Relaxed crystal structures

RbTaS2 (P63/mmc), relaxed in r2SCAN+rVV10:
{"group": "P6_3/mmc", "cell": {"a": 3.459, "c": 15.887}, "sites": [["Rb", "2a", 0, 0, 0], ["Ta", "2d", "1/3", "2/3", 0.75], ["S", "4f", "1/3", "2/3", 0.1544]]}

RbTlS2 (R-3m), relaxed in r2SCAN+rVV10:
{"group": "R-3m", "cell": {"a": 4.018, "c": 22.703}, "sites": [["Rb", "3a", 0, 0, 0], ["Tl", "3b", 0, 0, 0.5], ["S", "6c", 0, 0, 0.2312]]}

Rb2Hg6S7 (P42nm), relaxed in r2SCAN+rVV10:
{"group": "P4_2nm", "cell": {"a": 13.913, "c": 4.111}, "sites": [["Rb", "4c", 0.3294, 0.3294, 0.53], ["Hg", "8d", 0.0712, 0.3449, 0.0207], ["Hg", "4c", 0.0984, 0.0984, 0.4572], ["S", "2a", 0, 0, 0.7926], ["S", "4c", 0.1853, 0.1853, 0.0581], ["S", "8d", 0.1968, 0.4712, 0.0227]]}

RbPd2S3 (R-3m), relaxed in r2SCAN+rVV10:
{"group": "R-3m", "cell": {"a": 6.958, "c": 20.06}, "sites": [["Rb", "6c", 0, 0, 0.195], ["Pd", "3a", 0, 0, 0], ["Pd", "9e", 0.5, 0, 0], ["S", "18h", 0.17, 0.83, 0.0616]]}

Rb2Hg7S8 (P-3m1), relaxed in r2SCAN+rVV10:
{"group": "P-3m1", "cell": {"a": 8.294, "c": 14.943}, "sites": [["Rb", "1b", 0, 0, 0.5], ["Rb", "3f", 0.5, 0, 0.5], ["Hg", "6i", 0.1529, 0.8471, 0.0997], ["Hg", "2d", "1/3", "2/3", 0.283], ["Hg", "6i", 0.8303, 0.1697, 0.2823], ["S", "2d", "1/3", "2/3", 0.1141], ["S", "6i", 0.8151, 0.1849, 0.1106], ["S", "2d", "1/3", "2/3", 0.6469], ["S", "6i", 0.1655, 0.8345, 0.3478]]}

RbNbS2 (P63/mmc), relaxed in r2SCAN+rVV10:
{"group": "P6_3/mmc", "cell": {"a": 3.485, "c": 15.86}, "sites": [["Rb", "2a", 0, 0, 0], ["Nb", "2d", "1/3", "2/3", 0.75], ["S", "4f", "1/3", "2/3", 0.1541]]}

RbNbS2 (P-6m2), relaxed in r2SCAN+rVV10:
{"group": "P-6m2", "cell": {"a": 3.483, "c": 7.924}, "sites": [["Rb", "1f", "2/3", "1/3", 0.5], ["Nb", "1a", 0, 0, 0], ["S", "2h", "1/3", "2/3", 0.192]]}

RbNbS2 (P63/mmc), relaxed in r2SCAN+rVV10:
{"group": "P6_3/mmc", "cell": {"a": 3.468, "c": 16.091}, "sites": [["Rb", "2a", 0, 0, 0], ["Nb", "2b", 0, 0, 0.25], ["S", "4f", "1/3", "2/3", 0.1549]]}

RbNbS2 (P-6m2), relaxed in r2SCAN+rVV10:
{"group": "P-6m2", "cell": {"a": 3.475, "c": 15.96}, "sites": [["Rb", "2g", 0, 0, 0.2515], ["Nb", "1a", 0, 0, 0], ["Nb", "1f", "2/3", "1/3", 0.5], ["S", "2h", "1/3", "2/3", 0.0958], ["S", "2h", "1/3", "2/3", 0.4045]]}
